Relaxed structures from a DFT study of interstitial H at the Σ11 (113)[1-10] symmetric tilt grain boundary in fluorite CoSi2

They can include metastable forms and reference structures, such as a clean host or a free molecule. Learned potentials proposed many of the starting structures, and made any amorphous part.

A slab (Co60HSi120, net moment 1.2 μB), relaxed in r2SCAN with the first 26 atoms held:
181
Lattice="9.3966 6.233 0 -5.638 6.233 0 0 0 36.9" pbc="T T F"
Si 1.898 6.158 16.86
Si 3.777 12.391 16.86
Si -1.894 6.297 16.988
Si 5.623 6.297 16.988
Co -0.006 2.196 17.152
Co 1.874 8.429 17.152
Si -3.769 4.502 17.34
Si 3.748 4.502 17.34
Si -0.004 4.662 17.339
Si 1.875 10.895 17.339
Co -3.834 6.801 18.39
Co 3.683 6.801 18.39
Co 0.057 6.857 18.439
Co 7.574 6.857 18.439
Si -1.757 2.994 18.504
Si 1.75 2.966 18.503
Si 0.123 9.226 18.504
Si 3.63 9.199 18.503
Si -3.775 4.689 19.567
Si 3.742 4.689 19.567
Si 0.009 4.753 19.599
Si 1.889 10.986 19.599
Si -1.894 6.41 19.857
Si 5.624 6.41 19.857
Si 0.006 0.122 19.954
Si 1.886 6.355 19.954
H 0.185 6.942 5.841
Si -0.017 3.395 6.512
Si 1.822 9.6 6.465
Co 0.047 5.617 6.805
Co 7.541 5.602 6.845
Si 0.049 7.929 7.158
Si 7.596 7.892 7.232
Si 3.696 8.092 7.23
Si 1.834 1.826 7.276
Si 1.894 6.137 8.017
Si -1.787 6.152 7.992
Si 5.711 6.157 7.985
Si 3.769 12.398 7.989
Co -1.865 8.406 8.268
Co 5.613 8.415 8.263
Co 0.023 2.179 8.506
Co 1.868 8.372 8.461
Si -3.782 4.434 8.673
Si 3.731 4.424 8.684
Si 0.018 4.449 8.794
Si 1.887 10.662 8.772
Si -1.922 2.733 9.579
Si 1.927 2.742 9.634
Si -0.031 8.97 9.611
Si 3.769 8.966 9.621
Co -1.916 5.012 9.922
Co 5.599 5.014 9.917
Co 1.899 4.996 9.998
Co 3.769 11.224 9.969
Si -1.885 7.29 10.336
Si 5.625 7.293 10.327
Si -0.001 1.008 10.427
Si 1.874 7.252 10.42
Si -0.019 5.578 11.139
Si 7.497 5.576 11.122
Si -3.76 5.564 11.164
Si 3.764 5.569 11.176
Co 1.895 1.587 11.614
Co -0.026 7.825 11.601
Co 3.773 7.826 11.608
Co 7.49 7.824 11.587
Si -1.897 3.875 11.955
Si 1.891 3.865 11.989
Si 5.62 3.876 11.956
Si 3.768 10.104 11.975
Si -0.012 2.158 12.791
Si -1.88 8.392 12.829
Si 1.87 8.394 12.791
Si 5.637 8.393 12.822
Co -0.009 4.462 13.12
Co 1.871 10.701 13.113
Co -3.76 4.449 13.178
Co 3.761 4.45 13.185
Si -3.766 6.712 13.617
Si 0.001 6.716 13.611
Si 3.751 6.715 13.614
Si 7.517 6.72 13.605
Si -1.877 5.025 14.346
Si 1.866 5.028 14.341
Si 5.644 5.028 14.349
Si 3.744 11.26 14.338
Co -0.007 1.046 14.874
Co -1.88 7.261 14.886
Co 1.874 7.281 14.875
Co 5.638 7.263 14.883
Si 3.762 3.312 15.139
Si -0.011 3.353 15.063
Si 5.641 9.546 15.135
Si 1.869 9.589 15.06
Si 1.944 1.594 16.056
Si -0.08 7.849 16.075
Si 3.825 7.828 16.055
Si 7.437 7.85 16.072
Co -1.856 3.929 16.4
Co 1.845 3.88 16.381
Co 5.661 3.929 16.399
Co 3.724 10.114 16.38
Co 1.869 4.016 20.518
Co -1.876 4.078 20.499
Co 5.641 4.078 20.499
Co 3.748 10.249 20.518
Si 1.879 1.738 20.76
Si -0.006 8 20.758
Si 3.758 7.971 20.759
Si 7.511 8 20.758
Si -0.013 3.453 21.746
Si 3.764 3.459 21.744
Si 1.866 9.686 21.745
Si 5.643 9.692 21.745
Co -0.004 1.18 21.95
Co -1.881 7.415 21.93
Co 1.876 7.413 21.95
Co 5.636 7.415 21.931
Si -1.887 5.171 22.521
Si 1.877 5.164 22.509
Si 5.63 5.171 22.52
Si 3.756 11.397 22.509
Si -3.757 6.849 23.203
Si 3.76 6.849 23.203
Si -0.006 6.862 23.221
Si 7.511 6.862 23.221
Co -3.765 4.593 23.724
Co -0.001 4.602 23.704
Co 3.753 4.593 23.724
Co 1.878 10.835 23.704
Si -0.01 2.302 24.013
Si -1.891 8.521 24.03
Si 1.87 8.535 24.013
Si 5.626 8.521 24.03
Si -1.874 4.028 24.89
Si 1.869 4.01 24.887
Si 5.643 4.028 24.89
Si 3.748 10.243 24.887
Co 1.844 1.705 25.224
Co 3.723 7.938 25.224
Co 0.012 7.976 25.238
Co 7.529 7.976 25.238
Si -3.77 5.705 25.711
Si 0.033 5.729 25.675
Si 3.747 5.705 25.711
Si 7.55 5.729 25.675
Si -1.886 7.408 26.418
Si 5.631 7.408 26.418
Si -0.024 1.167 26.505
Si 1.855 7.4 26.505
Co 1.842 5.126 26.946
Co -1.815 5.177 26.904
Co 5.702 5.177 26.904
Co 3.721 11.359 26.947
Si 1.808 2.824 27.176
Si -1.876 2.875 27.232
Si 0.004 9.109 27.232
Si 3.688 9.057 27.176
Si -3.681 4.613 28.012
Si 3.836 4.613 28.012
Si -0.068 4.551 28.167
Si 1.812 10.784 28.167
Co -1.944 8.6 28.337
Co 5.573 8.6 28.337
Co -0.043 2.299 28.575
Co 1.837 8.532 28.575
Si 0.011 0.061 28.933
Si -1.862 6.332 28.938
Si 1.89 6.294 28.933
Si 5.656 6.331 28.938
Co 1.912 3.968 29.23
Co 3.792 10.201 29.23
Si -0.124 8.048 29.569
Si 7.393 8.047 29.569
Si 1.911 1.695 29.65
Si 3.79 7.928 29.65
Co -3.761 5.688 29.964
Co 3.756 5.688 29.964
Si 3.923 3.506 30.415
Si 5.802 9.739 30.415

A slab (Co60HSi120, net moment 1.7 μB), relaxed in r2SCAN with the first 26 atoms held:
181
Lattice="9.3966 6.233 0 -5.638 6.233 0 0 0 36.9" pbc="T T F"
Si 1.898 6.158 16.86
Si 3.777 12.391 16.86
Si -1.894 6.297 16.988
Si 5.623 6.297 16.988
Co -0.006 2.196 17.152
Co 1.874 8.429 17.152
Si -3.769 4.502 17.34
Si 3.748 4.502 17.34
Si -0.004 4.662 17.339
Si 1.875 10.895 17.339
Co -3.834 6.801 18.39
Co 3.683 6.801 18.39
Co 0.057 6.857 18.439
Co 7.574 6.857 18.439
Si -1.757 2.994 18.504
Si 1.75 2.966 18.503
Si 0.123 9.226 18.504
Si 3.63 9.199 18.503
Si -3.775 4.689 19.567
Si 3.742 4.689 19.567
Si 0.009 4.753 19.599
Si 1.889 10.986 19.599
Si -1.894 6.41 19.857
Si 5.624 6.41 19.857
Si 0.006 0.122 19.954
Si 1.886 6.355 19.954
Si -0.046 3.308 6.502
Si 1.834 9.541 6.502
Co 0.043 5.592 6.836
Co 7.56 5.592 6.836
Si 0.108 7.9 7.226
Si 7.625 7.9 7.226
Si 1.734 1.738 7.258
Si 3.613 7.971 7.258
Si -1.783 6.137 7.972
Si 5.734 6.137 7.972
Si -5.604 6.227 7.971
Si 1.913 6.227 7.971
Co -1.922 8.365 8.243
Co 5.595 8.365 8.243
Co -0.018 2.237 8.615
Co 1.861 8.469 8.614
Si -3.781 4.382 8.699
Si 3.736 4.382 8.698
Si 0.026 4.477 8.771
Si 1.905 10.71 8.771
Si -1.976 2.722 9.588
Si 1.93 2.734 9.623
Si -0.096 8.956 9.588
Si 3.809 8.967 9.623
Co -1.923 5.003 9.905
Co 1.917 5.003 9.946
Co 5.594 5.003 9.905
Co 3.797 11.236 9.946
Si -1.897 7.275 10.334
Si 5.621 7.275 10.334
Si -0.006 0.995 10.457
Si 1.873 7.229 10.457
Si -0.017 5.571 11.12
Si 7.501 5.571 11.12
Si -3.75 5.572 11.176
Si 3.767 5.572 11.176
Co 1.9 1.593 11.616
Co -0.039 7.818 11.598
Co 3.779 7.826 11.616
Co 7.478 7.818 11.598
Si -1.896 3.873 11.955
Si 1.89 3.88 11.966
Si 5.621 3.873 11.955
Si 3.769 10.113 11.966
Si -0.014 2.16 12.794
Si -1.883 8.397 12.834
Si 1.866 8.393 12.794
Si 5.634 8.397 12.834
Co -0.008 4.466 13.11
Co 1.871 10.7 13.11
Co -3.758 4.452 13.177
Co 3.759 4.452 13.177
Si -3.767 6.714 13.621
Si 0 6.715 13.613
Si 3.751 6.714 13.621
Si 7.517 6.715 13.613
Si -1.875 5.024 14.346
Si 1.865 5.026 14.338
Si 5.642 5.024 14.346
Si 3.744 11.259 14.338
Co -0.007 1.048 14.874
Co -1.88 7.261 14.885
Co 1.873 7.281 14.874
Co 5.637 7.261 14.885
Si 3.762 3.315 15.136
Si -0.011 3.357 15.059
Si 5.642 9.548 15.136
Si 1.869 9.59 15.059
Si 1.945 1.595 16.057
Si 3.825 7.828 16.057
Si -0.081 7.85 16.075
Si 7.436 7.85 16.075
Co -1.856 3.929 16.399
Co 1.845 3.88 16.38
Co 5.661 3.929 16.399
Co 3.724 10.113 16.38
Co 1.869 4.015 20.518
Co -1.877 4.078 20.498
Co 5.641 4.079 20.499
Co 3.748 10.248 20.517
Si 1.877 1.737 20.76
Si -0.005 8 20.758
Si 3.758 7.971 20.761
Si 7.511 7.999 20.758
Si -0.014 3.451 21.743
Si 3.765 3.459 21.743
Si 1.866 9.686 21.747
Si 5.644 9.689 21.742
Co -1.881 7.415 21.929
Co 5.636 7.413 21.931
Co -0.006 1.179 21.951
Co 1.876 7.413 21.952
Si -1.887 5.171 22.518
Si 1.878 5.165 22.508
Si 5.632 5.17 22.522
Si 3.756 11.395 22.51
Si -3.757 6.846 23.201
Si -0.008 6.861 23.223
Si 3.761 6.851 23.209
Si 7.51 6.859 23.224
Co -3.765 4.59 23.719
Co -0.001 4.6 23.699
Co 3.753 4.594 23.722
Co 1.881 10.832 23.706
Si -0.014 2.3 24.015
Si -1.892 8.522 24.028
Si 1.87 8.533 24.019
Si 5.626 8.52 24.033
Si -1.876 4.018 24.881
Si 1.869 4.009 24.88
Si 5.644 4.027 24.89
Si 3.751 10.242 24.891
Co 1.844 1.704 25.218
Co 3.728 7.942 25.233
Co 0.005 7.978 25.242
Co 7.524 7.968 25.245
Si -3.77 5.703 25.703
Si 0.034 5.727 25.671
Si 3.748 5.707 25.709
Si 7.554 5.719 25.684
Si -1.891 7.408 26.425
Si 5.631 7.407 26.432
Si -0.02 1.164 26.502
Si 1.852 7.401 26.503
Co 1.846 5.127 26.938
Co -1.818 5.17 26.881
Co 5.696 5.174 26.901
Co 3.734 11.354 26.954
Si 1.82 2.834 27.157
Si -1.872 2.877 27.233
Si -0.014 9.107 27.237
Si 3.688 9.054 27.188
Si -3.67 4.618 28.029
Si 3.834 4.601 28.01
Si -0.066 4.553 28.155
Si 1.812 10.786 28.162
Co -1.962 8.574 28.379
Co 5.576 8.595 28.376
Co -0.027 2.298 28.567
Co 1.822 8.537 28.567
Si 0.053 0.064 28.922
Si -1.847 6.31 28.9
Si 1.882 6.294 28.93
Si 5.659 6.315 28.945
Co 1.912 3.969 29.218
Co 3.791 10.206 29.258
Si 3.763 7.911 29.618
Si 7.419 8.05 29.555
Si -0.121 8.054 29.577
Si 1.881 1.728 29.671
Co -3.711 5.739 30.027
Co 3.751 5.684 29.959
Si 3.918 3.513 30.429
Si 5.873 9.812 30.376
H -3.662 7.062 31.044

A slab (Co60HSi120, net moment 1.1 μB), relaxed in r2SCAN with the first 26 atoms held:
181
Lattice="9.3966 6.233 0 -5.638 6.233 0 0 0 36.9" pbc="T T F"
Si 1.898 6.158 16.86
Si 3.777 12.391 16.86
Si -1.894 6.297 16.988
Si 5.623 6.297 16.988
Co -0.006 2.196 17.152
Co 1.874 8.429 17.152
Si -3.769 4.502 17.34
Si 3.748 4.502 17.34
Si -0.004 4.662 17.339
Si 1.875 10.895 17.339
Co -3.834 6.801 18.39
Co 3.683 6.801 18.39
Co 0.057 6.857 18.439
Co 7.574 6.857 18.439
Si -1.757 2.994 18.504
Si 1.75 2.966 18.503
Si 0.123 9.226 18.504
Si 3.63 9.199 18.503
Si -3.775 4.689 19.567
Si 3.742 4.689 19.567
Si 0.009 4.753 19.599
Si 1.889 10.986 19.599
Si -1.894 6.41 19.857
Si 5.624 6.41 19.857
Si 0.006 0.122 19.954
Si 1.886 6.355 19.954
Si -0.045 3.308 6.503
Si 1.834 9.541 6.502
Co 0.043 5.592 6.836
Co 7.56 5.592 6.836
Si 0.108 7.9 7.226
Si 7.625 7.9 7.226
Si 1.733 1.738 7.258
Si 3.613 7.971 7.258
Si -1.783 6.137 7.972
Si 5.734 6.137 7.973
Si -5.604 6.228 7.971
Si 1.913 6.227 7.971
Co -1.922 8.365 8.243
Co 5.595 8.365 8.243
Co -0.018 2.237 8.615
Co 1.861 8.469 8.614
Si -3.781 4.382 8.699
Si 3.736 4.382 8.698
Si 0.026 4.477 8.771
Si 1.905 10.71 8.771
Si -1.976 2.722 9.588
Si 1.93 2.734 9.623
Si -0.096 8.956 9.588
Si 3.809 8.967 9.623
Co -1.923 5.003 9.905
Co 1.917 5.003 9.946
Co 5.594 5.003 9.905
Co 3.797 11.236 9.946
Si -1.897 7.275 10.334
Si 5.621 7.275 10.334
Si -0.006 0.995 10.457
Si 1.873 7.229 10.457
Si -0.017 5.571 11.12
Si 7.501 5.571 11.12
Si -3.75 5.572 11.176
Si 3.767 5.572 11.176
Co 1.9 1.593 11.616
Co -0.039 7.818 11.598
Co 3.779 7.826 11.616
Co 7.478 7.818 11.599
Si -1.896 3.873 11.955
Si 1.89 3.88 11.966
Si 5.621 3.873 11.955
Si 3.769 10.113 11.966
Si -0.014 2.16 12.794
Si -1.883 8.397 12.834
Si 1.866 8.393 12.794
Si 5.634 8.397 12.834
Co -0.008 4.466 13.11
Co 1.871 10.7 13.11
Co -3.758 4.452 13.177
Co 3.759 4.452 13.177
Si -3.767 6.714 13.621
Si 0 6.715 13.613
Si 3.75 6.714 13.621
Si 7.517 6.715 13.613
Si -1.875 5.024 14.346
Si 1.865 5.026 14.338
Si 5.642 5.024 14.346
Si 3.744 11.259 14.338
Co -0.007 1.048 14.874
Co -1.88 7.261 14.885
Co 1.872 7.281 14.874
Co 5.637 7.261 14.885
Si 3.762 3.315 15.136
Si -0.011 3.357 15.059
Si 5.642 9.548 15.136
Si 1.869 9.59 15.059
Si 1.945 1.595 16.057
Si 3.825 7.828 16.057
Si -0.081 7.85 16.075
Si 7.436 7.85 16.075
Co -1.856 3.929 16.399
Co 1.845 3.88 16.38
Co 5.661 3.929 16.399
Co 3.724 10.113 16.381
Co 1.869 4.016 20.518
Co -1.877 4.079 20.499
Co 5.641 4.079 20.498
Co 3.749 10.248 20.517
Si 1.878 1.738 20.759
Si -0.006 8.001 20.759
Si 3.758 7.971 20.759
Si 7.51 8 20.758
Si -0.013 3.455 21.747
Si 3.765 3.461 21.746
Si 1.866 9.686 21.746
Si 5.643 9.692 21.745
Co -0.005 1.18 21.949
Co -1.882 7.415 21.931
Co 1.877 7.412 21.95
Co 5.635 7.414 21.93
Si -1.889 5.171 22.521
Si 1.876 5.163 22.511
Si 5.628 5.17 22.522
Si 3.755 11.396 22.509
Si -3.759 6.849 23.202
Si 3.76 6.849 23.204
Si -0.006 6.863 23.22
Si 7.51 6.862 23.222
Co -3.766 4.594 23.725
Co -0.002 4.605 23.706
Co 3.752 4.594 23.729
Co 1.877 10.835 23.703
Si -0.012 2.304 24.013
Si -1.892 8.522 24.029
Si 1.872 8.535 24.014
Si 5.625 8.521 24.029
Si -1.874 4.029 24.894
Si 1.867 4.01 24.89
Si 5.645 4.03 24.896
Si 3.745 10.24 24.886
Co 1.84 1.706 25.223
Co 3.725 7.936 25.227
Co 0.013 7.976 25.236
Co 7.527 7.977 25.238
Si -3.773 5.709 25.706
Si 0.032 5.727 25.681
Si 3.748 5.704 25.718
Si 7.546 5.729 25.673
Si -1.887 7.413 26.408
Si 5.634 7.406 26.422
Si -0.029 1.164 26.505
Si 1.854 7.395 26.505
Co -1.818 5.181 26.914
Co 5.705 5.178 26.915
Co 3.713 11.355 26.947
Co 1.841 5.12 26.957
Si 1.796 2.819 27.179
Si -1.875 2.873 27.237
Si 0.001 9.107 27.234
Si 3.681 9.056 27.18
Si -3.698 4.586 27.968
Si 3.838 4.618 28.018
Si -0.064 4.541 28.165
Si 1.818 10.772 28.168
Co -1.953 8.605 28.333
Co 5.573 8.606 28.334
Co -0.053 2.288 28.574
Co 1.838 8.527 28.571
Si 0.041 0.06 28.939
Si 1.888 6.285 28.946
Si -1.842 6.366 28.891
Si 5.665 6.325 28.952
Co 1.914 3.95 29.244
Co 3.808 10.205 29.249
Si 1.891 1.651 29.629
Si 3.778 7.908 29.617
Si -0.123 8.042 29.573
Si 7.383 8.022 29.587
Co -3.673 5.613 29.945
Co 3.76 5.68 29.971
Si 3.935 3.499 30.411
H -2.474 4.794 30.514
Si 5.763 9.645 30.478

A slab (Co60HSi120, net moment 1.2 μB), relaxed in r2SCAN with the first 26 atoms held:
181
Lattice="9.3966 6.233 0 -5.638 6.233 0 0 0 36.9" pbc="T T F"
Si 1.898 6.158 16.86
Si 3.777 12.391 16.86
Si -1.894 6.297 16.988
Si 5.623 6.297 16.988
Co -0.006 2.196 17.152
Co 1.874 8.429 17.152
Si -3.769 4.502 17.34
Si 3.748 4.502 17.34
Si -0.004 4.662 17.339
Si 1.875 10.895 17.339
Co -3.834 6.801 18.39
Co 3.683 6.801 18.39
Co 0.057 6.857 18.439
Co 7.574 6.857 18.439
Si -1.757 2.994 18.504
Si 1.75 2.966 18.503
Si 0.123 9.226 18.504
Si 3.63 9.199 18.503
Si -3.775 4.689 19.567
Si 3.742 4.689 19.567
Si 0.009 4.753 19.599
Si 1.889 10.986 19.599
Si -1.894 6.41 19.857
Si 5.624 6.41 19.857
Si 0.006 0.122 19.954
Si 1.886 6.355 19.954
Si -0.018 3.264 6.503
Si 1.821 9.517 6.487
Co 0.067 5.566 6.831
Co 7.563 5.574 6.844
Si 1.698 1.667 7.247
Si 0.145 7.863 7.193
Si 7.632 7.89 7.231
H 3.728 3.545 7.311
Si 3.623 7.991 7.259
Si -5.613 6.219 7.984
Si -1.748 6.183 7.968
Si 1.926 6.212 7.974
Si 5.748 6.154 7.975
Co -1.916 8.418 8.165
Co 5.6 8.372 8.253
Co -0.016 2.224 8.644
Co 1.868 8.439 8.617
Si -3.791 4.383 8.719
Si 3.734 4.432 8.742
Si 0.033 4.463 8.764
Si 1.9 10.681 8.771
Si -1.977 2.732 9.588
Si 1.939 2.728 9.618
Si -0.085 8.955 9.582
Si 3.805 8.963 9.632
Co -1.921 5.026 9.879
Co 1.922 4.99 9.946
Co 5.58 4.999 9.891
Co 3.785 11.228 9.956
Si -1.894 7.29 10.319
Si 5.62 7.276 10.339
Si -0.006 0.98 10.471
Si 1.875 7.22 10.465
Si -0.015 5.57 11.116
Si 7.489 5.571 11.119
Si -3.75 5.569 11.17
Si 3.767 5.581 11.203
Co 1.907 1.592 11.608
Co -0.043 7.823 11.59
Co 3.778 7.826 11.627
Co 7.479 7.824 11.598
Si -1.895 3.882 11.944
Si 1.891 3.876 11.971
Si 5.619 3.876 11.953
Si 3.765 10.112 11.972
Si -0.01 2.162 12.792
Si -1.881 8.395 12.839
Si 1.861 8.396 12.794
Si 5.636 8.399 12.836
Co -0.008 4.468 13.107
Co 1.866 10.703 13.111
Co -3.757 4.453 13.172
Co 3.759 4.451 13.185
Si -3.765 6.715 13.617
Si -0.002 6.717 13.609
Si 3.75 6.715 13.629
Si 7.517 6.717 13.613
Si -1.875 5.024 14.343
Si 1.862 5.026 14.339
Si 3.744 11.259 14.337
Si 5.641 5.025 14.351
Co -0.004 1.049 14.872
Co -1.881 7.259 14.887
Co 1.869 7.281 14.873
Co 5.639 7.262 14.885
Si 3.763 3.312 15.139
Si -0.01 3.358 15.057
Si 5.642 9.55 15.134
Si 1.868 9.591 15.059
Si 1.946 1.595 16.058
Si -0.082 7.849 16.077
Si 3.824 7.83 16.056
Si 7.437 7.851 16.075
Co -1.856 3.93 16.398
Co 1.844 3.879 16.381
Co 5.661 3.928 16.402
Co 3.724 10.114 16.38
Co 1.869 4.016 20.518
Co -1.876 4.079 20.499
Co 5.641 4.079 20.499
Co 3.749 10.249 20.517
Si 1.879 1.738 20.76
Si -0.006 8 20.758
Si 3.758 7.971 20.759
Si 7.512 8 20.758
Si -0.013 3.453 21.746
Si 3.764 3.459 21.745
Si 1.867 9.686 21.745
Si 5.644 9.692 21.745
Co -0.003 1.18 21.95
Co -1.881 7.415 21.93
Co 1.876 7.413 21.95
Co 5.636 7.415 21.93
Si -1.888 5.171 22.52
Si 1.877 5.164 22.509
Si 5.63 5.171 22.52
Si 3.756 11.397 22.509
Si -3.757 6.849 23.203
Si 3.76 6.849 23.203
Si -0.006 6.862 23.221
Si 7.511 6.861 23.221
Co -3.765 4.593 23.724
Co -0.001 4.602 23.704
Co 3.752 4.593 23.724
Co 1.878 10.835 23.704
Si -0.01 2.302 24.013
Si -1.891 8.521 24.03
Si 1.87 8.535 24.013
Si 5.626 8.521 24.03
Si -1.874 4.028 24.89
Si 1.869 4.01 24.887
Si 5.643 4.028 24.89
Si 3.748 10.243 24.887
Co 1.844 1.705 25.224
Co 3.723 7.938 25.224
Co 0.012 7.976 25.238
Co 7.529 7.976 25.238
Si -3.77 5.705 25.711
Si 0.033 5.729 25.675
Si 3.747 5.705 25.711
Si 7.55 5.729 25.675
Si -1.886 7.408 26.418
Si 5.631 7.408 26.418
Si -0.024 1.167 26.505
Si 1.855 7.4 26.505
Co 1.842 5.126 26.947
Co -1.815 5.177 26.904
Co 5.702 5.177 26.904
Co 3.721 11.359 26.947
Si 1.808 2.824 27.175
Si -1.876 2.876 27.232
Si 0.004 9.109 27.232
Si 3.688 9.057 27.175
Si -3.681 4.613 28.012
Si 3.836 4.613 28.012
Si -0.068 4.551 28.167
Si 1.812 10.784 28.167
Co -1.944 8.6 28.337
Co 5.573 8.6 28.337
Co -0.043 2.299 28.575
Co 1.837 8.532 28.575
Si 0.01 0.061 28.933
Si -1.862 6.331 28.938
Si 1.889 6.294 28.933
Si 5.655 6.331 28.938
Co 1.913 3.968 29.229
Co 3.792 10.201 29.229
Si 1.911 1.695 29.65
Si 3.79 7.928 29.65
Si -0.124 8.047 29.569
Si 7.393 8.047 29.569
Co -3.762 5.688 29.964
Co 3.756 5.688 29.964
Si 3.923 3.505 30.415
Si 5.802 9.739 30.415

A slab (Co60HSi120, net moment 1.2 μB), relaxed in r2SCAN with the first 26 atoms held:
181
Lattice="9.3966 6.233 0 -5.638 6.233 0 0 0 36.9" pbc="T T F"
Si 1.898 6.158 16.86
Si 3.777 12.391 16.86
Si -1.894 6.297 16.988
Si 5.623 6.297 16.988
Co -0.006 2.196 17.152
Co 1.874 8.429 17.152
Si -3.769 4.502 17.34
Si 3.748 4.502 17.34
Si -0.004 4.662 17.339
Si 1.875 10.895 17.339
Co -3.834 6.801 18.39
Co 3.683 6.801 18.39
Co 0.057 6.857 18.439
Co 7.574 6.857 18.439
Si -1.757 2.994 18.504
Si 1.75 2.966 18.503
Si 0.123 9.226 18.504
Si 3.63 9.199 18.503
Si -3.775 4.689 19.567
Si 3.742 4.689 19.567
Si 0.009 4.753 19.599
Si 1.889 10.986 19.599
Si -1.894 6.41 19.857
Si 5.624 6.41 19.857
Si 0.006 0.122 19.954
Si 1.886 6.355 19.954
H 1.077 2.445 5.836
Si -0.189 3.323 6.496
Si 1.808 9.52 6.492
Co 0.041 5.587 6.84
Co 7.54 5.567 6.834
Si 0.096 7.896 7.226
Si 7.607 7.868 7.22
Si 1.746 1.636 7.308
Si 3.605 7.98 7.263
Si 3.769 12.447 7.946
Si -1.779 6.132 7.977
Si 5.718 6.122 7.973
Si 1.912 6.215 7.973
Co 5.59 8.354 8.243
Co -1.932 8.359 8.256
Co -0.008 2.241 8.563
Co 1.856 8.457 8.619
Si -3.775 4.366 8.707
Si 3.728 4.371 8.699
Si 0.051 4.471 8.785
Si 1.893 10.694 8.772
Si -1.962 2.709 9.581
Si 1.913 2.738 9.636
Si -0.1 8.951 9.592
Si 3.804 8.968 9.623
Co -1.915 4.994 9.901
Co 5.587 4.998 9.911
Co 3.798 11.244 9.928
Co 1.922 5.004 9.957
Si -1.9 7.271 10.342
Si 5.62 7.273 10.336
Si -0.006 1.015 10.435
Si 1.871 7.226 10.465
Si -0.017 5.568 11.126
Si 7.502 5.57 11.112
Si -3.751 5.573 11.164
Si 3.769 5.574 11.186
Co 1.896 1.587 11.621
Co -0.041 7.816 11.604
Co 3.777 7.83 11.615
Co 7.479 7.813 11.596
Si -1.892 3.868 11.953
Si 1.888 3.875 11.973
Si 5.619 3.871 11.959
Si 3.767 10.118 11.959
Si -0.015 2.158 12.792
Si -1.886 8.397 12.837
Si 1.864 8.394 12.795
Si 5.636 8.395 12.831
Co -0.01 4.466 13.117
Co 1.872 10.701 13.107
Co -3.759 4.452 13.168
Co 3.758 4.452 13.182
Si -3.768 6.713 13.623
Si -0.001 6.714 13.618
Si 3.751 6.715 13.62
Si 7.517 6.716 13.611
Si -1.878 5.024 14.346
Si 1.864 5.026 14.341
Si 5.643 5.026 14.346
Si 3.744 11.259 14.334
Co -0.008 1.047 14.876
Co -1.881 7.26 14.887
Co 1.873 7.282 14.874
Co 5.637 7.263 14.885
Si 3.762 3.313 15.138
Si -0.012 3.355 15.06
Si 5.642 9.55 15.132
Si 1.868 9.592 15.058
Si 1.945 1.595 16.058
Si -0.081 7.85 16.076
Si 3.825 7.828 16.058
Si 7.435 7.85 16.077
Co -1.857 3.929 16.399
Co 1.845 3.879 16.381
Co 5.661 3.929 16.399
Co 3.724 10.114 16.378
Co 1.869 4.016 20.518
Co -1.876 4.078 20.499
Co 5.641 4.078 20.499
Co 3.748 10.249 20.517
Si 1.879 1.738 20.759
Si -0.006 8 20.758
Si 3.758 7.971 20.759
Si 7.512 8 20.758
Si -0.013 3.453 21.746
Si 3.764 3.459 21.745
Si 1.867 9.686 21.745
Si 5.644 9.692 21.745
Co -0.003 1.18 21.95
Co -1.881 7.415 21.93
Co 1.876 7.413 21.95
Co 5.636 7.415 21.93
Si -1.887 5.171 22.521
Si 1.877 5.164 22.509
Si 5.63 5.171 22.52
Si 3.757 11.397 22.509
Si -3.757 6.849 23.203
Si 3.76 6.849 23.203
Si -0.006 6.862 23.221
Si 7.511 6.862 23.221
Co -3.764 4.593 23.724
Co -0.001 4.602 23.704
Co 3.753 4.593 23.724
Co 1.879 10.835 23.704
Si -0.009 2.302 24.013
Si -1.891 8.521 24.03
Si 1.87 8.535 24.013
Si 5.626 8.521 24.03
Si -1.874 4.028 24.89
Si 1.869 4.01 24.887
Si 5.643 4.028 24.89
Si 3.748 10.243 24.887
Co 1.844 1.705 25.225
Co 3.723 7.938 25.224
Co 0.012 7.976 25.238
Co 7.53 7.976 25.238
Si -3.77 5.705 25.711
Si 0.033 5.729 25.675
Si 3.748 5.705 25.711
Si 7.55 5.729 25.675
Si -1.885 7.408 26.418
Si 5.632 7.408 26.418
Si -0.023 1.167 26.505
Si 1.856 7.4 26.505
Co 1.842 5.126 26.947
Co -1.815 5.177 26.904
Co 5.703 5.177 26.904
Co 3.721 11.359 26.946
Si 1.809 2.824 27.176
Si -1.875 2.875 27.232
Si 0.004 9.108 27.232
Si 3.688 9.057 27.175
Si -3.681 4.613 28.012
Si 3.837 4.613 28.012
Si -0.067 4.551 28.167
Si 1.812 10.784 28.167
Co -1.944 8.599 28.338
Co 5.574 8.599 28.338
Co -0.042 2.299 28.575
Co 1.837 8.532 28.575
Si 0.011 0.061 28.933
Si -1.861 6.331 28.938
Si 1.89 6.294 28.933
Si 5.656 6.331 28.938
Co 1.913 3.968 29.23
Co 3.792 10.201 29.229
Si -0.123 8.047 29.569
Si 7.394 8.047 29.569
Si 1.912 1.695 29.65
Si 3.791 7.928 29.65
Co -3.761 5.688 29.964
Co 3.757 5.688 29.964
Si 3.924 3.506 30.415
Si 5.803 9.738 30.415
